Relaxed structures: Pnma NiGe(001) on Fm-3m YH2(110)

6 cells of NiGe(001) on 6 of YH2(110), with [010] along [001]; the film is strained by +3.6% and +1.0% in the plane and −2.8% along its normal. The learned potential PET-MAD placed the film on the substrate, for up to three pairs of terminations. DFT then relaxed up to 6 Å on each side of the interface, with the rest of the substrate held and the rest of the film rigid, and the same atoms of each slab alone.

The interface (48 Ge, 84 H, 48 Ni and 42 Y atoms), relaxed in r2SCAN+rVV10:
222
Lattice="0 10.3832 0 -11.013 0 0 0 0 38.4" pbc="T T F"
H -9.17 1.233 7.696
H -5.499 1.233 7.696
H -1.828 1.233 7.696
H -9.166 3.96 7.696
H -5.495 3.96 7.696
H -1.824 3.96 7.696
H -9.17 6.424 7.696
H -5.499 6.424 7.696
H -1.828 6.424 7.696
H -9.166 9.152 7.696
H -5.495 9.152 7.696
H -1.824 9.152 7.696
Y -11.002 5.189 8.009
Y -7.331 5.189 8.009
Y -3.66 5.189 8.009
Y -11.002 10.381 8.009
Y -7.331 10.381 8.009
Y -3.66 10.381 8.009
Y -9.173 2.595 9.61
Y -5.502 2.595 9.61
Y -1.831 2.595 9.61
Y -9.173 7.787 9.61
Y -5.502 7.787 9.61
Y -1.831 7.787 9.61
H -11.009 1.316 9.665
H -7.338 1.316 9.665
H -3.667 1.316 9.665
H -11.011 3.877 9.668
H -7.34 3.877 9.668
H -3.669 3.877 9.668
H -11.009 6.507 9.665
H -7.338 6.507 9.665
H -3.667 6.507 9.665
H -11.011 9.069 9.668
H -7.34 9.069 9.668
H -3.669 9.069 9.668
Y -11.012 -0.001 11.51
Y -7.341 -0.001 11.51
Y -3.67 -0.001 11.51
H -9.178 1.317 11.498
H -5.507 1.317 11.498
H -1.836 1.317 11.498
H -9.178 3.877 11.495
H -5.507 3.877 11.495
H -1.836 3.877 11.495
Y -11.012 5.191 11.51
Y -7.341 5.191 11.51
Y -3.67 5.191 11.51
H -9.178 6.508 11.498
H -5.507 6.508 11.498
H -1.836 6.508 11.498
H -9.178 9.068 11.495
H -5.507 9.068 11.495
H -1.836 9.068 11.495
H -7.342 1.298 13.33
H -3.671 1.298 13.33
H 0 1.298 13.33
Y -9.178 2.596 13.33
Y -5.506 2.596 13.33
Y -1.835 2.596 13.33
H -7.342 3.894 13.33
H -3.671 3.894 13.33
H 0 3.894 13.33
H -7.342 6.489 13.33
H -3.671 6.489 13.33
H 0 6.489 13.33
Y -9.178 7.787 13.33
Y -5.506 7.787 13.33
Y -1.835 7.787 13.33
H -7.342 9.085 13.33
H -3.671 9.085 13.33
H 0 9.085 13.33
Y -7.352 0.002 15.137
Y -3.659 0.003 15.139
Y -0.002 0.002 15.134
Y -11.011 5.189 15.134
Y -7.346 5.19 15.148
Y -3.664 5.192 15.148
H -9.174 1.289 15.171
H -5.506 1.278 15.194
H -1.836 1.282 15.16
H -9.174 3.906 15.165
H -5.506 3.913 15.215
H -1.833 3.913 15.158
H -9.17 6.477 15.158
H -5.499 6.511 15.238
H -1.841 6.485 15.166
H -9.174 9.097 15.162
H -5.5 9.081 15.218
H -1.841 9.085 15.166
H -11.01 6.493 16.941
H -0.002 9.078 16.935
H -10.991 1.319 16.969
Y -9.156 2.609 17.007
Y -5.515 2.604 17.011
Y -1.841 2.6 16.975
H -10.99 3.892 16.982
H -7.34 3.91 17.043
H -3.679 3.9 17.04
H -7.333 6.497 17.018
Y -9.186 7.778 16.988
Y -1.806 7.78 17.018
H -7.375 9.068 17.01
H -7.321 1.266 17.067
H -3.706 1.28 17.083
H -3.652 6.488 17.054
Y -5.506 7.822 17.119
H -3.618 9.07 17.064
H -5.479 9.839 17.981
H -5.452 6.154 18.409
H -9.197 9.21 18.548
H -1.8 1.237 18.64
H -5.522 4.02 18.626
H -9.16 6.391 18.619
H -1.854 6.38 18.641
H -1.836 9.18 18.643
H -9.177 1.226 18.683
H -9.173 3.956 18.736
H -1.78 3.952 18.658
Y -10.992 5.277 18.791
Y -11.005 10.332 18.774
Y -3.525 0.01 18.927
Y -3.574 5.142 18.947
Y -7.381 5.285 18.945
Y -7.449 10.299 18.92
H -5.641 1.38 19.049
Ge -10.956 7.883 20.437
Ge -6.384 7.904 20.363
Ge -5.618 1.094 20.864
Ge -5.62 4.434 21.009
Ge -0.682 1.197 21.216
Ni -4.657 9.296 21.214
Ni -9.931 2.835 21.258
Ge -0.78 4.324 21.285
Ni -4.596 6.599 21.273
Ni -9.772 6.014 21.387
Ni -9.754 9.788 21.366
Ni -4.149 2.732 21.595
Ni -1.351 6.503 21.846
Ni -1.302 9.404 21.805
Ni -7.112 9.764 21.82
Ni -7.079 6.148 21.896
Ni -6.869 2.725 21.97
Ge -3.153 0.649 22.275
Ge -3.196 4.811 22.348
Ge -8.63 7.929 22.267
Ge -8.645 1.157 22.376
Ge -8.583 4.35 22.403
Ge -3.112 7.988 22.369
Ni -1.884 2.715 22.525
Ge -5.372 6.246 23.527
Ge -10.736 6.253 23.534
Ge -10.703 9.652 23.518
Ge -5.387 9.652 23.487
Ge -10.776 2.747 23.556
Ge -5.28 2.754 23.663
Ni -1.406 0.848 24.023
Ni -6.954 1.029 24.04
Ni -6.931 4.464 24.046
Ni -1.411 4.622 24.02
Ni -7.01 7.956 24.034
Ni -1.411 7.974 24.034
Ni -9.646 1.034 24.73
Ni -4.143 0.962 24.652
Ni -9.648 4.482 24.716
Ni -4.136 4.545 24.694
Ni -9.635 7.947 24.716
Ni -4.173 7.956 24.672
Ge -2.463 2.742 25.209
Ge -7.993 2.75 25.302
Ge -7.993 6.207 25.285
Ge -2.479 6.268 25.304
Ge -2.491 9.634 25.317
Ge -7.994 9.688 25.29
Ge -5.872 1.025 26.283
Ge -0.366 1.025 26.283
Ge -5.872 4.486 26.283
Ge -0.366 4.486 26.283
Ge -5.872 7.947 26.283
Ge -0.366 7.947 26.283
Ni -9.714 2.758 26.859
Ni -4.208 2.758 26.859
Ni -9.714 6.219 26.859
Ni -4.208 6.219 26.859
Ni -9.714 9.68 26.859
Ni -4.208 9.68 26.859
Ni -6.923 2.756 27.535
Ni -1.417 2.756 27.535
Ni -6.923 6.217 27.535
Ni -1.417 6.217 27.535
Ni -6.923 9.678 27.535
Ni -1.417 9.678 27.535
Ge -8.575 1.027 28.015
Ge -3.068 1.027 28.015
Ge -8.575 4.488 28.015
Ge -3.068 4.488 28.015
Ge -8.575 7.949 28.015
Ge -3.068 7.949 28.015
Ge -10.742 2.756 29.184
Ge -5.235 2.756 29.184
Ge -10.742 6.217 29.184
Ge -5.235 6.217 29.184
Ge -10.742 9.678 29.184
Ge -5.235 9.678 29.184
Ni -6.866 1.026 29.62
Ni -1.36 1.026 29.62
Ni -6.866 4.487 29.62
Ni -1.36 4.487 29.62
Ni -6.866 7.948 29.62
Ni -1.36 7.948 29.62
Ni -9.513 1.024 30.204
Ni -4.006 1.024 30.204
Ni -9.513 4.486 30.204
Ni -4.006 4.486 30.204
Ni -9.513 7.947 30.204
Ni -4.006 7.947 30.204
Ge -7.997 2.754 30.69
Ge -2.491 2.754 30.69
Ge -7.997 6.215 30.69
Ge -2.491 6.215 30.69
Ge -7.997 9.676 30.69
Ge -2.491 9.676 30.69

The strained slab of Pnma NiGe(001) alone (48 Ge and 48 Ni atoms), relaxed in r2SCAN+rVV10:
96
Lattice="0 10.3832 0 -11.013 0 0 0 0 23.04" pbc="T T F"
Ge -5.453 4.508 6.434
Ge -10.955 7.936 6.431
Ge -0.737 4.555 6.705
Ge -6.258 7.88 6.691
Ge -0.513 0.985 6.792
Ge -5.997 1.064 6.796
Ni -10.119 2.866 7.202
Ni -9.901 5.976 7.203
Ni -4.407 6.474 7.202
Ni -4.61 9.547 7.203
Ni -4.234 2.644 7.289
Ni -9.746 9.806 7.288
Ni -6.787 3.041 7.719
Ni -6.95 5.882 7.686
Ni -1.432 6.555 7.686
Ni -1.286 9.391 7.718
Ni -1.647 2.739 7.838
Ni -7.148 9.701 7.837
Ge -3.05 0.762 8.065
Ge -8.547 1.29 8.066
Ge -3.13 4.647 8.091
Ge -8.637 7.803 8.095
Ge -8.658 4.356 8.256
Ge -3.147 8.071 8.26
Ge -10.815 6.233 9.344
Ge -5.316 6.202 9.343
Ge -10.889 2.759 9.393
Ge -5.215 2.782 9.389
Ge -10.726 9.656 9.387
Ge -5.38 9.676 9.393
Ni -1.442 0.949 9.813
Ni -6.943 1.105 9.814
Ni -1.48 4.534 9.821
Ni -6.988 7.905 9.823
Ni -6.921 4.462 9.89
Ni -1.412 7.971 9.892
Ni -4.157 1.002 10.511
Ni -9.664 1.051 10.51
Ni -9.673 4.48 10.514
Ni -4.134 4.518 10.543
Ni -9.641 7.921 10.543
Ni -4.166 7.954 10.515
Ge -2.49 2.742 11.06
Ge -8.005 2.757 11.117
Ge -8 6.198 11.106
Ge -2.492 6.238 11.107
Ge -7.996 9.696 11.061
Ge -2.498 9.678 11.116
Ge -5.882 1.026 12.1
Ge -0.376 1.026 12.1
Ge -5.882 4.487 12.1
Ge -0.376 4.487 12.1
Ge -5.882 7.948 12.1
Ge -0.376 7.948 12.1
Ni -9.724 2.759 12.676
Ni -4.217 2.759 12.676
Ni -9.724 6.22 12.676
Ni -4.217 6.22 12.676
Ni -9.724 9.681 12.676
Ni -4.217 9.681 12.676
Ni -6.933 2.756 13.352
Ni -1.426 2.756 13.352
Ni -6.933 6.217 13.352
Ni -1.426 6.217 13.352
Ni -6.933 9.679 13.352
Ni -1.426 9.679 13.352
Ge -8.584 1.027 13.832
Ge -3.078 1.027 13.832
Ge -8.584 4.488 13.832
Ge -3.078 4.488 13.832
Ge -8.584 7.949 13.832
Ge -3.078 7.949 13.832
Ge -10.751 2.756 15.001
Ge -5.245 2.756 15.001
Ge -10.751 6.217 15.001
Ge -5.245 6.217 15.001
Ge -10.751 9.678 15.001
Ge -5.245 9.678 15.001
Ni -6.876 1.027 15.437
Ni -1.37 1.027 15.437
Ni -6.876 4.488 15.437
Ni -1.37 4.488 15.437
Ni -6.876 7.949 15.437
Ni -1.37 7.949 15.437
Ni -9.523 1.025 16.021
Ni -4.016 1.025 16.021
Ni -9.523 4.486 16.021
Ni -4.016 4.486 16.021
Ni -9.523 7.947 16.021
Ni -4.016 7.947 16.021
Ge -8.007 2.755 16.507
Ge -2.501 2.755 16.507
Ge -8.007 6.216 16.507
Ge -2.501 6.216 16.507
Ge -8.007 9.677 16.507
Ge -2.501 9.677 16.507
